Relaxed surfaces of CdFe3 (P42/mcm)

Miller indices refer to the conventional cell with roughly a = 8.6 Å, c = 3.1 Å. A slab's termination, or an adsorbate's site, needn't be the most stable one. Unless it was free, the lattice is the bulk crystal's, which may come from another functional.

A (100) slab (8 Cd and 24 Fe atoms, net moment 66.4 μB), relaxed in r2SCAN:
32
Lattice="3.0413 0 0 0 8.5731 0 0 0 29.3119" pbc="T T F"
Cd 1.521 1.232 6.868
Cd 0 7.342 6.868
Fe 0 3.34 7.732
Fe 1.521 5.233 7.732
Fe 0 1.097 9.285
Fe 1.521 7.476 9.285
Fe 1.521 3.247 9.584
Fe 0 5.326 9.584
Fe 1.521 1.07 11.122
Fe 0 7.503 11.122
Fe 0 3.252 11.53
Fe 1.521 5.321 11.53
Cd 0 1.197 13.398
Cd 1.521 7.376 13.398
Fe 1.521 3.39 13.595
Fe 0 5.183 13.595
Fe 0 3.39 15.717
Fe 1.521 5.183 15.717
Cd 1.521 1.197 15.914
Cd 0 7.376 15.914
Fe 1.521 3.252 17.782
Fe 0 5.321 17.782
Fe 0 1.07 18.19
Fe 1.521 7.503 18.19
Fe 0 3.247 19.727
Fe 1.521 5.326 19.727
Fe 1.521 1.097 20.027
Fe 0 7.476 20.027
Fe 1.521 3.34 21.58
Fe 0 5.233 21.58
Cd 0 1.232 22.444
Cd 1.521 7.342 22.444

A (101) slab (16 Cd and 48 Fe atoms, net moment 134.6 μB), relaxed in r2SCAN with the first 24 atoms held:
64
Lattice="8.5731 0 0 0 9.0966 0 0 0 25.2591" pbc="T T F"
Fe 3.41 3.077 10.826
Cd 7.354 3.182 10.789
Fe 1.107 7.408 10.903
Fe 5.307 7.544 10.855
Fe 3.266 5.62 11.538
Fe 7.466 5.756 11.489
Cd 1.219 0.885 11.604
Fe 5.163 0.99 11.567
Cd 1.219 3.691 12.222
Fe 5.163 3.585 12.259
Fe 7.466 7.916 12.337
Fe 3.266 8.052 12.288
Fe 1.107 6.264 12.923
Cd 7.354 1.393 13.037
Fe 3.41 1.499 13
Fe 5.307 6.128 12.971
Fe 3.41 4.094 13.693
Cd 7.354 4.199 13.655
Fe 5.307 8.561 13.721
Fe 1.107 8.425 13.77
Fe 5.163 2.007 14.433
Fe 3.266 6.637 14.404
Fe 7.466 6.773 14.356
Cd 1.219 1.902 14.47
Cd 1.039 0.897 6.551
Cd 7.347 8.198 7.162
Cd 6.968 2.026 7.431
Fe 3.171 8.303 7.579
Fe 5.213 4.135 7.722
Fe 3.416 1.759 8.154
Fe 1.063 6.588 8.25
Fe 5.283 6.553 8.296
Fe 7.41 4.835 8.631
Fe 5.16 9.018 8.722
Cd 1.044 2.792 8.915
Fe 3.202 4.628 8.917
Fe 1.304 8.865 8.906
Fe 5.199 2.484 9.467
Fe 7.476 6.989 9.518
Fe 3.224 7.021 9.568
Fe 3.333 0.408 10.142
Cd 7.425 0.465 10.066
Fe 1.025 5.204 10.091
Fe 5.338 5.093 10.224
Fe 3.235 9.088 15.035
Fe 5.24 4.676 15.117
Cd 1.148 4.619 15.193
Fe 7.549 8.977 15.168
Fe 1.097 7.192 15.741
Fe 5.349 7.159 15.692
Fe 3.374 2.6 15.792
Fe 5.371 0.456 16.342
Cd 7.53 2.292 16.344
Fe 7.269 5.316 16.353
Fe 3.413 5.163 16.537
Fe 1.163 0.249 16.628
Fe 3.29 7.627 16.963
Fe 7.51 7.592 17.009
Fe 5.157 3.325 17.105
Fe 3.36 0.949 17.538
Fe 5.402 5.877 17.68
Cd 1.605 3.058 17.828
Cd 1.226 5.983 18.097
Cd 7.534 4.187 18.708

A (221) slab (20 Cd and 60 Fe atoms, net moment 167.2 μB), relaxed in r2SCAN:
80
Lattice="10.5117 0 0 3.5197 9.905 0 0 0 23.2626" pbc="T T F"
Cd 5.521 3.897 6.562
Cd 8.46 3.86 6.758
Cd 6.47 6.679 6.758
Cd 9.365 6.611 6.959
Fe 5.314 1.199 7.398
Fe 7.923 1.28 7.399
Fe 2.909 4.605 7.398
Fe 3.859 7.037 7.399
Fe 2.405 1.698 7.631
Fe 11.016 4.315 7.624
Fe 7.755 8.935 7.624
Fe 10.437 1.679 7.674
Fe 11.985 6.811 7.67
Fe 10.431 9.013 7.67
Fe 13.022 9.193 7.681
Fe 5.077 9.273 7.674
Cd 4.2 2.965 9.184
Cd 7.008 2.903 9.348
Cd 5.082 5.631 9.348
Fe 3.471 0.36 9.408
Fe 1.502 3.15 9.408
Cd 7.899 5.576 9.429
Fe 6.087 0.37 9.484
Fe 9.665 3.072 9.538
Fe 2.386 5.612 9.484
Fe 6.131 8.078 9.538
Fe 0.746 0.527 9.625
Fe 8.69 0.534 9.626
Fe 10.542 5.63 9.612
Fe 3.413 8.009 9.626
Fe 8.835 8.048 9.612
Fe 11.391 8.041 9.714
Cd 2.45 1.729 11.512
Cd 5.29 1.744 11.631
Fe 10.287 1.877 11.579
Cd 3.415 4.401 11.631
Fe 11.247 4.36 11.556
Fe 9.647 6.81 11.639
Fe 12.233 6.8 11.631
Fe 5.214 9.065 11.579
Fe 7.874 9.138 11.556
Fe 10.503 9.25 11.631
Fe 13.089 9.24 11.624
Fe 7.969 1.785 11.707
Fe 8.929 4.267 11.684
Fe 4.35 6.912 11.707
Fe 7.011 6.985 11.684
Cd 6.255 4.416 11.75
Fe 11.345 8.008 13.549
Fe 7.958 5.618 13.637
Fe 10.527 5.61 13.636
Fe 8.811 8.041 13.636
Fe 8.674 0.515 13.65
Fe 9.551 3.072 13.724
Fe 3.389 8.001 13.65
Fe 6.093 7.971 13.724
Fe 6.318 0.533 13.779
Cd 0.806 0.569 13.833
Fe 2.618 5.775 13.779
Cd 3.623 0.514 13.915
Fe 7.203 2.994 13.855
Cd 1.697 3.242 13.915
Fe 5.233 5.785 13.855
Cd 4.505 3.18 14.078
Fe 8.2 1.83 15.639
Fe 6.299 4.447 15.631
Fe 8.779 4.466 15.589
Fe 7.147 6.777 15.589
Fe 9.714 6.857 15.582
Fe 12.305 7.037 15.593
Fe 4.47 7.114 15.639
Fe 10.751 9.239 15.593
Fe 5.795 1.539 15.865
Fe 3.391 4.945 15.865
Fe 11.294 4.865 15.864
Fe 8.366 9.013 15.864
Cd 13.371 9.439 16.304
Cd 10.756 2.285 16.504
Cd 5.755 9.371 16.504
Cd 3.184 2.247 16.701

A (111) slab (16 Cd and 48 Fe atoms, net moment 134.4 μB), relaxed in r2SCAN:
64
Lattice="9.0966 0 0 1.0168 9.0396 0 0 0 25.1071" pbc="T T F"
Fe 2.584 0.539 7.565
Fe 0.824 2.507 7.565
Cd 10.055 8.988 7.61
Cd 9.598 6.157 7.903
Cd 7.191 8.85 7.903
Fe 7.184 2.324 8.152
Fe 3.112 6.879 8.152
Fe 4.806 4.296 8.283
Cd 6.811 6.087 8.535
Fe 4.51 1.949 8.793
Fe 2.441 4.264 8.793
Fe 9.023 3.86 9.164
Fe 4.844 8.535 9.164
Fe 2.078 1.857 9.468
Fe 6.505 3.662 9.899
Fe 4.366 6.055 9.899
Fe 8.693 1.711 9.974
Fe 2.672 8.447 9.974
Cd 9.195 8.219 10.43
Fe 6.117 1.411 10.542
Fe 2.086 5.921 10.542
Fe 3.964 3.543 10.667
Cd 8.581 5.557 11.068
Cd 6.481 7.906 11.068
Fe 3.545 1.085 11.307
Fe 1.475 3.401 11.307
Fe 1.041 0.931 11.934
Fe 8.059 3.056 11.873
Cd 5.88 5.256 11.902
Fe 3.938 7.667 11.873
Fe 5.52 2.687 12.54
Fe 3.287 5.185 12.54
Fe 7.589 0.9 12.567
Fe 1.742 7.441 12.567
Fe 5.05 0.53 13.234
Fe 2.971 2.656 13.173
Fe 1.092 4.959 13.234
Cd 8.246 7.37 13.205
Fe 2.538 0.186 13.8
Fe 0.468 2.501 13.8
Cd 7.645 4.72 14.039
Cd 5.545 7.07 14.039
Fe 0.049 0.044 14.44
Fe 6.992 2.175 14.565
Fe 2.943 6.706 14.565
Cd 4.931 4.407 14.677
Fe 4.417 1.875 15.133
Fe 2.357 4.179 15.133
Fe 9.76 6.571 15.208
Fe 7.621 8.964 15.208
Fe 1.935 1.729 15.639
Fe 9.282 4.091 15.943
Fe 5.103 8.767 15.943
Fe 8.6 1.638 16.314
Fe 2.589 8.363 16.314
Cd 7.315 6.539 16.572
Fe 9.32 8.33 16.824
Fe 5.925 1.263 16.955
Fe 1.917 5.747 16.955
Cd 6.935 3.777 17.204
Cd 4.528 6.469 17.204
Fe 3.188 1.079 17.543
Fe 1.429 3.048 17.543
Cd 4.071 3.638 17.497

A (201) slab (20 Cd and 60 Fe atoms, net moment 168 μB), relaxed in r2SCAN:
80
Lattice="8.5731 0 0 0 10.5117 0 0 0 25.7679" pbc="T T F"
Cd 5.811 6.587 6.498
Cd 6.559 3.722 6.73
Cd 0.898 2.653 7.389
Fe 3.608 4.025 7.481
Fe 7.012 9.022 7.456
Fe 3.381 7.061 7.719
Fe 3.324 9.573 7.748
Fe 7.237 1.057 7.769
Fe 3.338 1.511 7.77
Cd 1.268 5.42 7.975
Fe 1.203 8.35 8.476
Fe 1.099 0.252 8.81
Fe 5.302 2.427 8.761
Fe 5.15 5.216 8.776
Fe 5.242 8.049 8.824
Fe 5.348 10.49 8.839
Cd 7.512 6.572 9.087
Cd 7.505 3.636 9.577
Fe 7.641 9.217 9.662
Fe 3.318 3.327 9.758
Fe 3.328 6.125 9.878
Fe 3.262 0.824 10.03
Fe 3.21 8.838 10.002
Fe 7.431 0.995 10.094
Cd 1.224 4.395 10.904
Cd 1.143 7.215 10.936
Fe 1.109 1.747 11.033
Fe 5.158 4.291 11.021
Fe 5.241 6.975 11.008
Fe 1.062 9.923 11.097
Fe 5.306 1.742 11.182
Fe 5.34 9.714 11.176
Fe 3.222 2.616 12.25
Cd 7.369 5.247 12.155
Cd 7.371 8.083 12.161
Fe 7.516 0.223 12.348
Fe 7.497 2.558 12.268
Fe 3.371 5.215 12.262
Fe 3.226 0.061 12.366
Fe 3.408 7.902 12.351
Fe 1.058 3.344 13.42
Fe 5.347 3.506 13.402
Fe 5.165 6.177 13.417
Fe 1.076 1.009 13.5
Fe 5.351 0.951 13.518
Fe 5.202 8.864 13.506
Cd 1.202 5.995 13.607
Cd 1.204 8.832 13.613
Fe 3.267 1.825 14.585
Fe 3.234 4.365 14.592
Fe 7.464 1.82 14.735
Fe 7.511 4.155 14.67
Fe 3.416 9.788 14.747
Cd 7.43 6.863 14.832
Fe 3.332 7.104 14.76
Cd 7.349 9.683 14.864
Fe 1.142 2.572 15.674
Fe 5.311 2.743 15.738
Fe 5.364 5.241 15.766
Fe 5.245 7.954 15.89
Fe 5.255 0.24 16.01
Fe 0.932 4.862 16.106
Cd 1.068 10.442 16.191
Cd 1.061 7.507 16.681
Fe 3.225 3.588 16.929
Fe 3.331 6.03 16.944
Fe 3.271 1.14 17.006
Fe 7.474 3.315 16.958
Fe 3.423 8.863 16.992
Fe 7.37 5.729 17.292
Cd 7.305 8.659 17.793
Fe 5.235 2.056 17.998
Fe 1.336 2.51 17.999
Fe 5.249 4.506 18.02
Fe 5.192 7.018 18.048
Fe 1.561 5.057 18.312
Fe 4.965 10.053 18.287
Cd 7.675 0.914 18.379
Cd 2.014 10.357 19.038
Cd 2.762 7.492 19.27

A (211) slab (20 Cd and 60 Fe atoms, net moment 168.2 μB), relaxed in r2SCAN:
80
Lattice="9.0966 0 0 -2.0336 10.3131 0 0 0 25.726" pbc="T T F"
Cd 7.39 5.434 7.346
Cd 7.869 2.607 7.474
Fe 1.445 1.913 7.592
Fe 0.946 4.481 7.588
Cd 4.498 5.946 7.639
Fe 0.584 7.263 7.683
Fe 0.035 9.819 7.677
Cd 5.036 3.027 7.776
Fe 7.229 8.123 7.878
Fe 8.698 0.15 8.168
Fe 4.736 8.656 8.387
Fe 6.112 0.663 8.654
Fe 2.723 3.251 9.033
Fe 2.199 5.825 9.073
Fe 3.488 0.799 9.197
Fe 1.956 8.628 9.18
Fe 0.521 3.535 9.73
Fe -0.011 6.167 9.677
Fe -0.507 8.893 9.79
Fe 1.086 1.085 9.856
Cd 6.569 6.782 10.089
Cd 7.07 3.994 10.151
Fe 6.075 9.44 10.211
Fe 7.703 1.445 10.343
Cd 3.875 7.256 10.562
Cd 4.387 4.47 10.664
Fe 3.549 9.909 10.683
Fe 5.077 1.873 10.765
Fe 1.81 4.814 11.339
Fe 1.273 7.413 11.304
Fe 2.503 2.321 11.447
Fe 0.96 10.124 11.443
Fe -0.376 5.216 12.034
Fe 0.515 0.158 12.066
Fe 0.008 2.662 12.05
Fe -0.889 7.868 12.078
Fe 7.06 0.644 12.521
Cd 5.642 8.355 12.598
Fe 6.554 2.896 12.669
Cd 6.175 5.554 12.698
Cd 2.867 8.785 13.028
Fe 4.522 1.13 13.057
Cd 3.4 5.984 13.128
Fe 4.016 3.382 13.205
Fe 0.834 6.471 13.648
Fe 1.971 1.364 13.676
Fe 1.464 3.868 13.66
Fe 0.322 9.123 13.692
Fe 8.573 1.705 14.279
Fe 8.082 4.215 14.283
Fe -1.328 6.926 14.422
Fe -1.864 9.525 14.387
Fe 5.999 2.153 14.961
Fe 5.493 4.43 15.043
Cd 4.655 9.869 15.062
Cd 5.167 7.083 15.164
Fe 3.372 2.581 15.383
Fe 2.967 4.899 15.515
Cd 4.005 0.031 15.575
Cd 2.473 7.557 15.637
Fe 0.893 2.941 15.87
Fe 0.453 5.446 15.936
Fe 1.458 0.491 15.996
Fe -0.044 8.172 16.049
Fe 7.587 3.226 16.529
Fe 7.086 5.711 16.546
Fe 8.353 0.774 16.693
Fe 6.843 8.514 16.653
Fe 4.964 3.363 17.072
Fe 4.306 5.683 17.339
Fe 2.377 3.875 17.558
Fe 1.813 6.216 17.848
Cd 6.039 0.998 17.95
Fe -0.089 4.52 18.049
Fe -0.638 7.076 18.043
Fe 0.534 2.112 18.134
Cd 4.544 8.393 18.087
Fe -1.001 9.858 18.138
Cd 3.206 1.419 18.252
Cd 1.652 8.905 18.38

A (001) slab (16 Cd and 48 Fe atoms, net moment 135.2 μB), relaxed in r2SCAN:
64
Lattice="8.5731 0 0 0 8.5731 0 0 0 25.0245" pbc="T T F"
Cd 7.167 1.406 6.811
Cd 1.406 7.167 6.811
Fe 3.552 1.107 7.38
Fe 1.107 3.552 7.38
Fe 7.467 5.021 7.38
Fe 5.021 7.467 7.38
Fe 5.275 3.299 7.608
Fe 3.299 5.275 7.608
Cd 1.098 1.098 8.356
Cd 7.476 7.476 8.356
Fe 5.299 1.066 8.794
Fe 7.507 3.274 8.794
Fe 1.066 5.299 8.794
Fe 3.274 7.507 8.794
Fe 3.2 3.2 8.854
Fe 5.373 5.373 8.854
Fe 3.331 1.086 10.169
Fe 1.086 3.331 10.169
Fe 7.488 5.242 10.169
Fe 5.242 7.488 10.169
Cd 7.467 1.106 10.269
Fe 5.325 3.249 10.314
Fe 3.249 5.325 10.314
Cd 1.106 7.467 10.269
Fe 5.128 1.088 11.676
Fe 7.486 3.445 11.676
Fe 1.088 5.128 11.676
Fe 3.445 7.486 11.676
Cd 1.263 1.263 11.814
Fe 3.249 3.249 11.78
Fe 5.324 5.324 11.78
Cd 7.31 7.31 11.814
Cd 7.31 1.263 13.211
Fe 5.324 3.249 13.244
Fe 3.249 5.324 13.244
Cd 1.263 7.31 13.211
Fe 3.445 1.088 13.348
Fe 1.088 3.445 13.348
Fe 7.486 5.128 13.348
Fe 5.128 7.486 13.348
Fe 3.249 3.249 14.711
Fe 5.325 5.325 14.711
Cd 1.106 1.106 14.755
Cd 7.467 7.467 14.755
Fe 5.242 1.086 14.856
Fe 7.488 3.331 14.856
Fe 1.086 5.242 14.856
Fe 3.331 7.488 14.856
Fe 3.274 1.066 16.231
Fe 5.373 3.2 16.17
Fe 1.066 3.274 16.231
Fe 7.507 5.299 16.231
Fe 3.2 5.373 16.17
Fe 5.299 7.507 16.231
Cd 7.476 1.098 16.669
Cd 1.098 7.476 16.669
Fe 3.299 3.299 17.416
Fe 5.275 5.275 17.416
Fe 5.021 1.107 17.644
Fe 7.467 3.552 17.644
Fe 1.107 5.021 17.644
Fe 3.552 7.467 17.644
Cd 1.406 1.406 18.213
Cd 7.167 7.167 18.213
